Relaxed point defects in YHoLi2Te4 (P3m1)

Each is one defect in a periodic cell, named by the atoms that it adds and removes. Nearby atoms may have rearranged, and its site needn't be the most stable one. Unless it was free, the lattice is the bulk crystal's, which may come from another functional.

Te in place of one Li atom (Ho7Li13Te29Y7, charge -3), relaxed in r2SCAN+rVV10:
56
Lattice="8.7286 7.5592 0 -2.1822 11.3388 0 0 0 14.908" pbc="T T T"
Y 4.407 7.561 0.041
Y 2.165 11.275 0.029
Y 6.513 11.328 0.035
Y 4.405 15.095 0.037
Y 0.001 7.575 0.051
Y -2.163 11.284 0.053
Te 0.115 2.57 1.691
Te 2.198 6.14 1.675
Te 2.072 13.899 1.681
Te 6.543 6.263 1.947
Te 4.367 10.05 1.913
Te 6.561 13.825 1.944
Te 0.012 10.05 1.984
Li 6.681 8.863 2.933
Li 4.247 12.643 2.905
Li 2.198 8.63 2.963
Li 6.546 16.347 3.028
Li 0.088 4.984 3.146
Li 4.304 4.978 3.143
Li 0.011 12.662 3.141
Te 6.502 8.803 5.584
Te 2.194 8.852 5.622
Te 4.323 12.602 5.555
Te 6.595 16.411 5.663
Te 4.194 4.948 5.856
Te 0.162 4.99 5.863
Te -0.027 12.777 5.867
Ho 6.515 11.36 7.218
Ho 4.388 15.118 7.239
Ho 4.341 7.564 7.289
Ho 8.684 7.587 7.333
Ho 2.168 11.358 7.317
Ho 0.033 7.616 7.352
Ho 2.166 3.706 8.038
Te -0.42 2.397 9.105
Te 2.561 13.715 9.105
Te 6.591 13.888 9.149
Te 6.516 6.259 9.159
Te 2.207 6.607 9.197
Te 4.334 10.084 9.152
Te -0.052 10.169 9.16
Li 6.571 16.421 10.434
Li -0.01 5.026 10.493
Li 4.38 4.956 10.498
Li 6.36 8.677 10.522
Li 2.089 9.066 10.497
Li 4.571 12.517 10.508
Te 2.161 3.522 11.13
Te -0.308 5.211 13.218
Te 4.694 5.196 13.205
Te 2.223 8.738 13.241
Te 0 12.114 13.191
Te 6.554 16.34 13.235
Te 6.591 8.834 13.255
Te 4.319 12.575 13.251
Y 2.19 3.684 14.118

Te in place of one Li atom (Ho7Li13Te29Y7, charge +2, atomic moments summing to 0.6 μB), loosely relaxed in r2SCAN+rVV10:
56
Lattice="8.7286 7.5592 0 -2.1822 11.3388 0 0 0 14.908" pbc="T T T"
Y 2.357 11.203 0.035
Y 6.406 18.759 0.003
Y 2.2 3.714 0.051
Te 0.006 10.033 1.723
Te 0.003 2.421 1.824
Te 2.17 6.241 1.813
Te 6.497 6.201 1.842
Te 2.211 13.766 1.843
Te 6.584 13.778 1.8
Te 4.425 9.968 1.877
Li 4.316 4.942 3.036
Li 0.006 4.952 3.036
Li 2.16 8.766 3.019
Li 0.016 12.503 3.02
Li 6.564 16.303 2.969
Li 6.601 8.713 3.117
Li 4.42 12.539 3.073
Te -0.082 5.155 5.729
Te 4.386 5.162 5.723
Te 2.176 8.829 5.716
Te 0.009 12.684 5.71
Te 6.613 16.469 5.668
Te 6.584 8.958 5.818
Te 4.217 12.757 5.793
Ho 2.149 3.92 7.227
Ho -2.116 11.377 7.338
Ho 6.396 11.538 7.34
Ho 4.457 15.339 7.3
Ho 0.001 7.646 7.42
Ho 4.388 7.661 7.384
Ho 2.093 11.288 7.355
Te -0.064 2.62 9.137
Te 2.182 6.343 9.217
Te 6.577 6.409 9.211
Te -0.014 10.178 9.243
Te 4.339 10.164 9.225
Te 2.173 13.898 9.196
Te 6.467 13.99 9.232
Li 4.442 5.229 10.476
Li -0.091 5.256 10.452
Li 2.155 8.899 10.463
Li 6.495 8.887 10.475
Li 4.386 12.618 10.507
Li 6.558 16.51 10.481
Te 2.178 2.784 11.052
Te 0.014 4.906 13.151
Te 4.376 4.923 13.186
Te 2.215 8.749 13.17
Te 6.543 8.732 13.161
Te 4.402 12.509 13.182
Te 6.535 16.292 13.17
Te 0.043 12.369 13.295
Y 0.011 7.487 14.804
Y 4.353 7.476 14.847
Y 6.567 11.237 14.874
Y 4.394 15.006 14.873

Te in place of one Ho atom (Ho6Li14Te29Y7, charge +1), relaxed in r2SCAN+rVV10:
56
Lattice="8.7286 7.5592 0 -2.1822 11.3388 0 0 0 14.908" pbc="T T T"
Te 0 2.525 1.822
Te 2.182 6.301 1.818
Te 6.537 6.297 1.816
Te 0.003 10.074 1.824
Te 4.371 10.07 1.842
Te 2.175 13.856 1.844
Te 6.543 13.867 1.841
Li 0.009 5.046 3.022
Li 4.356 5.048 3.031
Li 2.183 8.807 3.032
Li 6.582 8.797 2.959
Li -0.029 12.581 2.962
Li 4.365 12.595 3.02
Li 6.544 16.413 2.964
Te 6.52 8.793 5.72
Te 0.016 12.569 5.724
Te 6.541 16.346 5.729
Te 4.327 4.989 5.766
Te -0.008 5.073 5.754
Te 2.231 8.799 5.769
Te 4.362 12.595 5.753
Te -2.178 11.317 7.074
Ho 2.137 3.798 7.446
Ho 6.566 11.386 7.438
Ho 4.339 7.483 7.463
Ho 0.061 7.555 7.46
Ho 2.243 11.273 7.469
Ho 4.288 15.079 7.463
Te -0.014 2.483 9.171
Te 6.568 6.289 9.179
Te -0.004 10.086 9.189
Te 2.17 6.269 9.305
Te 4.405 10.049 9.265
Te 2.154 13.827 9.264
Te 6.543 13.874 9.252
Li -0.051 4.999 10.505
Li 4.38 5.002 10.507
Li 2.206 8.822 10.502
Li 6.593 8.777 10.491
Li -0.053 12.577 10.492
Li 4.365 12.585 10.511
Li 6.557 16.409 10.491
Te 0.004 5.037 13.185
Te 4.369 5.04 13.183
Te 2.176 8.825 13.184
Te 6.548 8.822 13.18
Te 0.011 12.596 13.182
Te 4.366 12.594 13.195
Te 6.544 16.372 13.179
Y 2.189 3.78 14.849
Y -0.001 7.556 14.848
Y 4.36 7.562 14.843
Y -2.18 11.336 14.838
Y 2.185 11.338 14.863
Y 6.547 11.34 14.858
Y 4.364 15.115 14.855

Te in place of one Ho atom (Ho6Li14Te29Y7, charge -1), loosely relaxed in r2SCAN+rVV10:
56
Lattice="8.7286 7.5592 0 -2.1822 11.3388 0 0 0 14.908" pbc="T T T"
Te -0.006 2.53 1.827
Te 2.181 6.299 1.836
Te 6.535 6.291 1.829
Te 0.009 10.069 1.827
Te 4.36 10.089 1.823
Te 6.539 13.845 1.816
Te 2.192 13.856 1.819
Li 6.588 8.793 3.047
Li -0.046 12.573 3.023
Li 6.546 16.41 3.028
Li 4.356 5.023 3.124
Li -0.008 5.055 3.099
Li 2.205 8.818 3.107
Li 4.36 12.599 3.135
Te 0.417 12.724 5.637
Te 6.161 9.003 5.668
Te -2.165 11.339 5.741
Te 6.516 15.978 5.664
Te 0.039 5.011 5.806
Te 4.348 5.033 5.843
Te 2.184 8.783 5.82
Te 4.388 12.656 5.857
Ho 2.141 3.735 7.508
Ho 4.371 7.495 7.545
Ho 0.03 7.567 7.513
Ho 2.228 11.258 7.54
Ho 6.58 11.363 7.506
Ho 4.315 15.141 7.578
Te -0.008 2.526 9.217
Te 0.023 10.063 9.196
Te 2.161 6.273 9.333
Te 6.496 6.273 9.286
Te 2.146 13.812 9.349
Te 6.544 13.885 9.349
Te 4.408 10.061 9.353
Li 6.658 8.757 10.426
Li -0.117 12.518 10.42
Li 6.562 16.497 10.418
Li -0.027 4.944 10.475
Li 4.392 5.029 10.489
Li 2.117 8.857 10.472
Li 4.365 12.596 10.492
Te 0.004 5.035 13.199
Te 4.361 5.04 13.204
Te 2.182 8.809 13.197
Te 6.551 8.816 13.184
Te -0.001 12.594 13.181
Te 4.368 12.591 13.195
Te 6.55 16.372 13.18
Y 2.188 3.773 14.866
Y -0.002 7.552 14.859
Y 4.364 7.565 14.864
Y -2.181 11.334 14.852
Y 2.182 11.337 14.856
Y 6.546 11.332 14.857
Y 4.367 15.115 14.856

Te in place of one Ho atom (Ho6Li14Te29Y7, charge -3), loosely relaxed in r2SCAN+rVV10:
56
Lattice="8.7286 7.5592 0 -2.1822 11.3388 0 0 0 14.908" pbc="T T T"
Te -0.002 2.623 1.702
Te 6.568 6.349 1.804
Te 2.199 6.367 1.849
Te -0.016 10.142 1.832
Te 4.352 10.17 1.754
Te 2.181 13.912 1.823
Te 6.531 13.879 1.815
Li 0.004 5.089 3.115
Li 6.547 16.376 3.132
Li 4.392 5.094 3.158
Li 2.24 8.915 3.167
Li 4.328 12.629 3.211
Li 7.169 8.63 3.313
Li -0.408 12.551 3.261
Te 5.554 8.814 5.377
Te 0.532 12.636 5.68
Te 6.525 16.145 5.736
Te 4.344 4.954 5.837
Te 0.117 5.079 5.778
Te 8.394 8.583 5.769
Te 2.036 8.732 5.848
Te 4.462 12.515 5.89
Ho 6.776 10.906 7.158
Ho 2.132 3.596 7.448
Ho 4.431 15.088 7.437
Ho -0.133 7.565 7.484
Ho 4.293 7.363 7.563
Ho 2.244 11.192 7.557
Te 2.125 6.201 9.31
Te 6.454 6.182 9.305
Te 4.516 9.976 9.276
Te 2.184 13.758 9.323
Te 6.523 13.778 9.28
Te 0.038 2.619 9.42
Te 0.132 9.964 9.366
Li 6.722 8.665 10.344
Li -0.065 12.481 10.345
Li 6.56 16.385 10.326
Li 4.331 4.942 10.445
Li 2.292 8.74 10.448
Li 4.39 12.513 10.4
Li -0.065 5.063 10.487
Te 6.543 8.855 13.148
Te 0.027 5.113 13.214
Te 4.386 5.121 13.2
Te 2.178 8.857 13.213
Te 0.017 12.658 13.162
Te 4.344 12.671 13.152
Te 6.56 16.404 13.17
Y 0.013 0.042 14.8
Y 2.229 3.835 14.847
Y 6.515 11.392 14.803
Y -0.003 7.614 14.889
Y 4.376 7.641 14.88
Y 2.177 11.406 14.861
Y 4.369 15.166 14.867

Te in place of one Ho atom (Ho6Li14Te29Y7, charge -2, atomic moments summing to 0.6 μB), loosely relaxed in r2SCAN+rVV10:
56
Lattice="8.7286 7.5592 0 -2.1822 11.3388 0 0 0 14.908" pbc="T T T"
Te -0.009 2.593 1.753
Te 2.171 6.341 1.842
Te 6.543 6.338 1.813
Te -0.024 10.116 1.823
Te 4.348 10.137 1.797
Te 2.185 13.908 1.804
Te 6.522 13.878 1.818
Li -0.116 12.625 3.042
Li -0.024 5.082 3.088
Li 4.361 5.079 3.129
Li 2.211 8.887 3.122
Li 6.531 16.399 3.086
Li 4.337 12.607 3.161
Li 7.281 8.497 3.397
Te 5.865 8.963 5.587
Te 0.653 12.667 5.559
Te 0.007 0.603 5.747
Te 6.521 16.162 5.722
Te 0.013 4.942 5.771
Te 4.322 5.008 5.827
Te 2.109 8.741 5.822
Te 4.422 12.619 5.87
Ho 2.121 3.601 7.42
Ho -0.053 7.544 7.447
Ho 6.578 11.206 7.438
Ho 4.313 7.423 7.549
Ho 4.362 15.144 7.48
Ho 2.245 11.199 7.553
Te 0 2.57 9.321
Te 2.116 6.194 9.277
Te 6.455 6.229 9.3
Te 0.057 9.992 9.253
Te 2.145 13.78 9.309
Te 6.514 13.822 9.297
Te 4.42 10.007 9.372
Li 6.681 8.704 10.396
Li -0.098 12.48 10.381
Li 4.348 12.566 10.45
Li 6.544 16.435 10.365
Li -0.059 5 10.481
Li 4.337 4.974 10.457
Li 2.155 8.747 10.453
Te -0.008 5.087 13.202
Te 4.365 5.107 13.196
Te 2.167 8.845 13.196
Te 6.531 8.85 13.167
Te 0.001 12.637 13.162
Te 4.342 12.649 13.171
Te 6.548 16.405 13.161
Y -0.004 0.034 14.811
Y 2.196 3.821 14.837
Y 6.505 11.372 14.838
Y -0.017 7.595 14.867
Y 4.355 7.629 14.881
Y 2.177 11.375 14.862
Y 4.364 15.161 14.85

Te in place of one Y atom (Ho7Li14Te29Y6, charge +1), loosely relaxed in r2SCAN+rVV10:
56
Lattice="8.7286 7.5592 0 -2.1822 11.3388 0 0 0 14.908" pbc="T T T"
Y 4.349 7.497 0.015
Y 0.053 7.567 0.013
Y 2.231 11.284 0.022
Y 4.3 15.101 0.018
Te -0.017 2.477 1.745
Te 6.58 6.304 1.751
Te -0.016 10.104 1.764
Te 4.401 10.058 1.839
Te 2.155 13.838 1.847
Te 6.543 13.881 1.833
Te 2.171 6.28 1.887
Li -0.048 4.997 3.076
Li 4.393 5.023 3.079
Li 2.195 8.839 3.073
Li 6.587 8.785 3.063
Li -0.052 12.586 3.068
Li 4.366 12.593 3.083
Li 6.555 16.42 3.062
Te 0.004 5.04 5.76
Te 4.364 5.038 5.761
Te 2.178 8.823 5.76
Te 6.543 8.817 5.755
Te 0.009 12.596 5.76
Te 4.364 12.592 5.769
Te 6.547 16.368 5.754
Ho 2.186 3.779 7.394
Ho 0.001 7.554 7.391
Ho 4.36 7.559 7.387
Ho -2.182 11.337 7.379
Ho 2.183 11.337 7.405
Ho 6.548 11.335 7.398
Ho 4.363 15.113 7.396
Te 0 2.526 9.246
Te 2.181 6.3 9.243
Te 6.538 6.294 9.239
Te 0 10.071 9.247
Te 4.371 10.067 9.267
Te 2.173 13.854 9.27
Te 6.544 13.866 9.263
Li 6.585 8.794 10.392
Li -0.033 12.577 10.396
Li 4.365 12.593 10.45
Li 6.543 16.411 10.398
Li 0.008 5.045 10.455
Li 4.356 5.047 10.464
Li 2.182 8.807 10.464
Te 4.327 5.002 13.198
Te -0.011 5.086 13.187
Te 2.234 8.807 13.201
Te 6.537 8.8 13.156
Te 0.004 12.572 13.162
Te 4.36 12.607 13.185
Te 6.544 16.368 13.167
Te -2.18 11.323 14.521
Y 2.138 3.805 14.904
Y 6.565 11.392 14.901

Te in place of one Y atom (Ho7Li14Te29Y6, charge -1), loosely relaxed in r2SCAN+rVV10:
56
Lattice="8.7286 7.5592 0 -2.1822 11.3388 0 0 0 14.908" pbc="T T T"
Y 2.146 3.762 0.042
Y 6.575 11.387 0.043
Y 4.373 7.529 0.087
Y 0.027 7.603 0.055
Y 2.224 11.29 0.09
Y 4.318 15.179 0.12
Te -0.009 2.536 1.774
Te 0.024 10.091 1.788
Te 2.161 6.297 1.907
Te 6.511 6.31 1.855
Te 4.412 10.088 1.923
Te 2.145 13.844 1.926
Te 6.548 13.911 1.917
Li -0.026 4.953 3.037
Li 6.66 8.791 2.996
Li 2.127 8.875 3.041
Li -0.118 12.552 2.989
Li 6.564 16.519 2.991
Li 4.401 5.065 3.056
Li 4.364 12.624 3.056
Te 0.006 5.036 5.764
Te 4.354 5.037 5.775
Te 2.183 8.805 5.768
Te 6.542 8.807 5.754
Te -0.007 12.596 5.752
Te 4.358 12.591 5.759
Te 6.545 16.368 5.753
Ho 2.185 3.77 7.398
Ho -0.005 7.548 7.394
Ho 4.36 7.56 7.403
Ho 2.175 11.333 7.391
Ho 6.541 11.329 7.386
Ho 4.36 15.111 7.39
Ho 6.544 18.887 7.384
Te -0.008 2.528 9.239
Te 6.532 6.285 9.245
Te 0.002 10.061 9.243
Te 4.355 10.084 9.241
Te 6.534 13.84 9.234
Te 2.183 13.853 9.236
Te 2.18 6.295 9.254
Li -0.066 12.56 10.449
Li 6.541 16.387 10.44
Li -0.01 5.05 10.518
Li 4.353 5.017 10.547
Li 2.199 8.815 10.534
Li 6.594 8.785 10.467
Li 4.351 12.592 10.56
Te 6.165 9.03 13.08
Te 0.412 12.742 13.057
Te 6.517 16.028 13.085
Te 0.015 0.036 13.183
Te 0.033 5.044 13.226
Te 2.176 8.819 13.245
Te 4.355 5.067 13.262
Te 4.382 12.695 13.28

Te in place of one Y atom (Ho7Li14Te29Y6, charge -3), relaxed in r2SCAN+rVV10:
56
Lattice="8.7286 7.5592 0 -2.1822 11.3388 0 0 0 14.908" pbc="T T T"
Y 2.157 3.621 0.012
Y -0.114 7.562 0.045
Y 4.297 7.374 0.126
Y 2.247 11.211 0.104
Te 4.526 9.991 1.844
Te 2.133 6.208 1.909
Te 6.484 6.199 1.889
Te 2.198 13.773 1.902
Te 6.532 13.775 1.859
Te 0.042 2.604 1.97
Te 0.132 9.98 1.954
Li 6.729 8.681 2.926
Li -0.058 12.494 2.914
Li 6.574 16.378 2.906
Li -0.057 5.042 3.047
Li 4.354 4.959 3.013
Li 2.304 8.761 3.012
Li 4.403 12.518 2.967
Te 6.532 8.857 5.726
Te -0.002 12.661 5.726
Te 4.332 12.67 5.718
Te 6.549 16.409 5.741
Te 0.01 5.115 5.779
Te 4.382 5.119 5.766
Te 2.164 8.862 5.776
Ho 6.504 11.398 7.348
Ho 0 0.041 7.353
Ho 2.215 3.84 7.387
Ho -0.013 7.613 7.434
Ho 4.359 7.641 7.427
Ho 2.17 11.402 7.405
Ho 4.358 15.163 7.413
Te -0.009 2.626 9.134
Te 6.551 6.348 9.24
Te 4.352 10.168 9.196
Te 6.52 13.88 9.243
Te 2.184 6.363 9.277
Te -0.025 10.141 9.261
Te 2.165 13.912 9.254
Li -0.016 5.09 10.557
Li 4.372 5.087 10.596
Li 2.23 8.908 10.599
Li 4.317 12.631 10.647
Li 6.534 16.393 10.568
Li 7.119 8.659 10.721
Li -0.359 12.581 10.663
Te 5.507 8.848 12.776
Te 0.518 12.652 13.111
Te 0.129 5.062 13.216
Te 8.365 8.594 13.189
Te 6.54 16.168 13.174
Te 4.363 4.955 13.275
Te 2.053 8.749 13.28
Te 4.475 12.514 13.32
Y 6.776 10.912 14.605
Y 4.443 15.095 14.905

Te in place of one Y atom (Ho7Li14Te29Y6, charge -2, atomic moments summing to 0.6 μB), loosely relaxed in r2SCAN+rVV10:
56
Lattice="8.7286 7.5592 0 -2.1822 11.3388 0 0 0 14.908" pbc="T T T"
Y -0.062 7.554 0
Y 4.356 15.152 0.033
Y 4.31 7.433 0.093
Y 2.234 11.214 0.099
Te 0.045 10.006 1.832
Te -0.007 2.579 1.921
Te 2.112 6.202 1.855
Te 6.461 6.241 1.872
Te 4.413 10.008 1.937
Te 2.14 13.789 1.886
Te 6.509 13.818 1.867
Li 6.54 16.432 2.935
Li 4.34 4.989 3.024
Li 6.669 8.712 2.971
Li 2.146 8.755 3.02
Li -0.099 12.49 2.959
Li 4.344 12.566 3.016
Li -0.061 5.016 3.061
Te 6.53 8.85 5.741
Te 0.003 12.646 5.741
Te 4.342 12.648 5.739
Te 6.552 16.41 5.735
Te -0.004 5.096 5.783
Te 4.364 5.109 5.767
Te 2.167 8.846 5.769
Ho -0.003 0.039 7.355
Ho 2.196 3.825 7.384
Ho -0.015 7.599 7.412
Ho 4.355 7.634 7.424
Ho 2.179 11.376 7.401
Ho 6.506 11.372 7.386
Ho 4.367 15.165 7.386
Te -0.004 2.591 9.187
Te 6.543 6.34 9.238
Te -0.023 10.119 9.247
Te 4.342 10.141 9.222
Te 2.194 13.914 9.229
Te 6.522 13.884 9.24
Te 2.174 6.346 9.263
Li -0.066 12.645 10.443
Li -0.021 5.086 10.515
Li 6.531 16.394 10.521
Li 4.362 5.088 10.565
Li 2.208 8.89 10.555
Li 4.341 12.607 10.598
Li 7.31 8.477 10.842
Te 5.837 8.972 12.991
Te 0.626 12.66 12.985
Te -0.032 0.632 13.218
Te 0.01 4.957 13.197
Te 6.512 16.204 13.161
Te 4.315 5.011 13.26
Te 2.098 8.747 13.252
Te 4.416 12.63 13.306
Y 2.113 3.598 14.879
Y 6.581 11.192 14.887

Li in place of one Te atom (Ho7Li15Te27Y7, charge +1), loosely relaxed in r2SCAN+rVV10:
56
Lattice="8.7286 7.5592 0 -2.1822 11.3388 0 0 0 14.908" pbc="T T T"
Te 2.147 6.253 1.79
Te 6.559 6.308 1.805
Te 4.355 10.046 1.816
Te -0.046 10.056 1.801
Te 6.549 13.807 1.797
Te 2.144 13.864 1.814
Li -0.015 4.886 2.832
Li 6.709 8.921 2.805
Li -0.118 12.633 2.846
Li 4.364 5.062 3.007
Li 2.143 8.78 3.003
Li 4.34 12.575 3.003
Li 6.516 16.327 3.009
Li 0.001 2.539 4.775
Te 0.02 5.077 5.639
Te 6.551 8.832 5.638
Te 0.023 12.618 5.641
Te 4.386 5.059 5.711
Te 2.196 8.834 5.711
Te 4.378 12.624 5.705
Te 6.564 16.395 5.711
Ho 2.224 3.815 7.369
Ho 0.015 7.606 7.363
Ho 4.361 7.569 7.355
Ho -2.171 11.337 7.36
Ho 2.218 11.35 7.354
Ho 6.54 11.372 7.362
Ho 4.382 15.137 7.358
Te 0.013 2.543 9.17
Te 2.188 6.321 9.192
Te 6.562 6.338 9.186
Te 0.012 10.113 9.187
Te 4.381 10.096 9.194
Te 2.187 13.871 9.191
Te 6.573 13.873 9.194
Li 4.381 5.062 10.424
Li 4.389 12.624 10.436
Li 6.563 16.41 10.421
Li 0.014 5.049 10.477
Li 2.193 8.849 10.453
Li 6.576 8.847 10.472
Li 0.012 12.635 10.47
Te 4.379 5.042 13.141
Te 6.536 16.316 13.133
Te -0.016 4.978 13.199
Te 2.166 8.803 13.159
Te 6.553 8.799 13.193
Te -0.037 12.575 13.189
Te 4.302 12.582 13.153
Y 2.217 3.774 14.805
Y -0.01 7.52 14.821
Y 4.357 7.557 14.842
Y 6.475 11.331 14.812
Y 6.531 18.807 14.799
Y 2.143 11.319 14.856
Y 4.355 15.09 14.853

Li in place of one Te atom (Ho7Li15Te27Y7, charge +3), loosely relaxed in r2SCAN+rVV10:
56
Lattice="8.7286 7.5592 0 -2.1822 11.3388 0 0 0 14.908" pbc="T T T"
Te -0.001 2.522 1.649
Te 2.185 6.306 1.714
Te 6.549 6.3 1.682
Te -0.003 10.071 1.717
Te 4.354 10.086 1.721
Te 2.181 13.863 1.684
Te 6.542 13.854 1.681
Li 4.381 5.03 2.908
Li 4.369 12.624 2.918
Li 6.523 16.372 2.911
Li -0.011 5.005 3.019
Li 2.179 8.819 2.966
Li 6.583 8.827 3.012
Li -0.022 12.628 3.014
Te 4.502 5.135 5.622
Te 4.212 12.661 5.634
Te 6.559 16.209 5.626
Te 2.181 8.818 5.665
Te 0.021 4.93 5.79
Te 6.629 8.883 5.778
Te -0.108 12.641 5.781
Ho 2.421 3.903 7.198
Ho 6.325 11.473 7.206
Ho 6.532 18.63 7.196
Ho 0.064 7.503 7.311
Ho 4.381 7.648 7.32
Ho 2.091 11.314 7.326
Ho 4.363 15.116 7.401
Te 2.201 6.254 9.205
Te 6.524 6.38 9.176
Te -0.062 10.086 9.212
Te 4.375 10.122 9.21
Te 2.128 13.809 9.182
Te 6.624 13.837 9.171
Li 2.167 8.812 10.149
Li 4.381 4.878 10.339
Li 4.509 12.7 10.347
Li 6.386 16.458 10.348
Li -0.073 6.991 11.162
Li 4.849 7.776 11.186
Li 1.767 11.649 11.198
Li 0.001 2.517 11.96
Te 2.18 8.816 12.94
Te -0.005 5.01 13.031
Te 4.375 5.115 13.023
Te 6.571 8.826 13.028
Te -0.018 12.608 13.026
Te 4.293 12.562 13.027
Te 6.613 16.329 13.026
Y 4.365 15.117 14.7
Y 2.218 3.807 14.764
Y 0.009 7.549 14.794
Y 4.367 7.578 14.798
Y -2.174 11.291 14.765
Y 2.168 11.33 14.804
Y 6.5 11.345 14.767

Li in place of one Te atom (Ho7Li15Te27Y7, charge +2, atomic moments summing to 0.3 μB), relaxed in r2SCAN+rVV10:
56
Lattice="8.7286 7.5592 0 -2.1822 11.3388 0 0 0 14.908" pbc="T T T"
Te 2.191 6.26 1.743
Te 6.56 6.294 1.745
Te 6.524 13.813 1.738
Te 2.148 13.874 1.747
Te -0.058 10.039 1.753
Te 4.332 10.086 1.759
Li 4.378 5.029 3.007
Li 2.148 8.786 2.981
Li 4.345 12.608 3.005
Li 6.495 16.335 3.01
Li -0.005 5.479 3.082
Li 6.124 8.586 3.103
Li 0.403 12.324 3.102
Li 0.014 2.536 4.73
Te 0.02 5.051 5.718
Te 4.378 5.063 5.708
Te 2.2 8.837 5.698
Te 6.571 8.844 5.722
Te 0.009 12.622 5.72
Te 4.38 12.608 5.704
Te 6.576 16.396 5.708
Ho 4.382 15.136 7.34
Ho 2.239 3.816 7.412
Ho 0.016 7.611 7.369
Ho 4.351 7.562 7.368
Ho -2.172 11.315 7.411
Ho 2.229 11.341 7.366
Ho 6.529 11.385 7.411
Te 0.015 2.541 9.188
Te 2.188 6.326 9.213
Te 6.547 6.322 9.202
Te 0.022 10.104 9.212
Te 4.378 10.093 9.214
Te 2.205 13.865 9.204
Te 6.568 13.888 9.206
Li 4.378 5.047 10.397
Li 2.198 8.843 10.434
Li 6.581 8.84 10.447
Li 0.013 12.636 10.442
Li 4.399 12.625 10.411
Li 6.553 16.412 10.398
Li 0.008 5.046 10.452
Te 4.391 5.053 13.097
Te 2.164 8.805 13.12
Te 4.308 12.582 13.113
Te 6.54 16.312 13.096
Te -0.023 4.963 13.162
Te 6.573 8.82 13.159
Te -0.062 12.602 13.151
Y 2.269 3.816 14.726
Y 6.535 18.766 14.736
Y 0.004 7.517 14.768
Y 4.356 7.569 14.777
Y 2.124 11.317 14.788
Y 6.439 11.359 14.752
Y 4.35 15.097 14.775

Li in place of one Y atom (Ho7Li15Te28Y6, charge -1, atomic moments summing to 0.6 μB), relaxed in r2SCAN+rVV10:
56
Lattice="8.7286 7.5592 0 -2.1822 11.3388 0 0 0 14.908" pbc="T T T"
Te -0.002 2.57 1.842
Te 2.179 6.306 1.795
Te 6.493 6.277 1.839
Te 0.02 10.076 1.788
Te 4.378 10.081 1.819
Te 2.164 13.846 1.815
Te 6.545 13.878 1.809
Li -0.001 5.043 3.012
Li 4.351 5.054 3.015
Li 2.146 8.845 3.003
Li 6.596 8.796 2.977
Li -0.067 12.573 2.984
Li 4.358 12.617 3.014
Li 6.537 16.464 2.977
Te 0.002 5.047 5.746
Te 4.354 5.039 5.746
Te 2.187 8.812 5.741
Te 6.541 8.819 5.73
Te 0.001 12.6 5.734
Te 4.363 12.597 5.738
Te 6.546 16.375 5.731
Ho 2.176 3.775 7.393
Ho -0.002 7.565 7.389
Ho 4.367 7.56 7.389
Ho 8.726 7.559 7.377
Ho 2.176 11.337 7.384
Ho 6.548 11.333 7.383
Ho 4.363 15.125 7.382
Te -0.011 2.518 9.228
Te 2.179 6.303 9.24
Te 6.544 6.304 9.226
Te -0.005 10.083 9.227
Te 4.359 10.083 9.229
Te 2.182 13.86 9.229
Te 6.539 13.859 9.225
Li -0.008 5.036 10.476
Li 4.371 5.04 10.481
Li 2.179 8.828 10.483
Li 6.533 8.823 10.527
Li 0 12.605 10.499
Li 4.362 12.599 10.499
Li 6.545 16.374 10.501
Te -0.006 5.048 13.171
Te 4.348 5 13.177
Te 2.209 8.807 13.176
Te 6.602 8.781 13.194
Te -0.009 12.57 13.17
Te 4.396 12.627 13.199
Te 6.552 16.414 13.174
Li 8.705 7.607 14.74
Y 2.128 3.74 14.879
Y 0.007 7.606 14.865
Y 4.424 7.551 14.855
Y 2.152 11.324 14.862
Y 6.583 11.276 14.864
Y 4.374 15.182 14.888

Ho in place of one Te atom (Ho8Li14Te27Y7, charge +1, atomic moments summing to 1.3 μB), relaxed in r2SCAN+rVV10:
56
Lattice="8.7286 7.5592 0 -2.1822 11.3388 0 0 0 14.908" pbc="T T T"
Y 2.203 3.695 0.035
Y -2.138 11.309 0.082
Y 2.19 11.305 0.068
Te 6.572 13.794 1.728
Te 0.026 2.491 1.846
Te 2.215 6.233 1.75
Te 6.541 6.199 1.766
Te 4.407 9.977 1.787
Te 2.226 13.832 1.813
Te 0.033 9.963 1.88
Li 4.381 5.008 3.038
Li 0.011 5.051 3.028
Li 6.573 8.719 3.036
Li 0.045 12.532 3.044
Li 4.425 12.526 3.034
Li 2.237 8.738 3.077
Li 6.544 16.282 3.055
Te -0.03 5.064 5.748
Te 4.312 5.095 5.742
Te 2.131 8.873 5.8
Te 6.521 8.862 5.754
Te -0.001 12.615 5.755
Te 4.338 12.639 5.761
Te 6.525 16.431 5.78
Ho 2.155 3.793 7.388
Ho -0.042 7.564 7.404
Ho 4.328 7.605 7.395
Ho 8.711 7.636 7.399
Ho 2.177 11.408 7.436
Ho 6.531 11.37 7.415
Ho 4.298 15.177 7.386
Te 6.546 6.39 9.221
Te 6.453 13.904 9.225
Te 0.028 2.57 9.31
Te 2.146 6.265 9.295
Te -0.027 10.114 9.287
Te 4.345 10.122 9.258
Te 2.101 13.912 9.319
Li 2.231 8.771 10.347
Li -0.209 5.148 10.426
Li 4.508 5.16 10.41
Li 6.441 16.368 10.367
Li 6.543 8.91 10.467
Li 4.297 12.644 10.477
Li 2.162 3.575 11.338
Ho 0.02 10.875 12.288
Te 0.104 4.912 13.113
Te 4.302 4.905 13.104
Te 6.639 8.709 13.148
Te 2.179 8.857 13.078
Te 6.627 16.403 13.092
Te 4.356 12.53 13.167
Y 0.047 7.516 14.839
Y 4.397 7.513 14.8
Y 6.553 11.246 14.801
Y 4.404 15.063 14.796
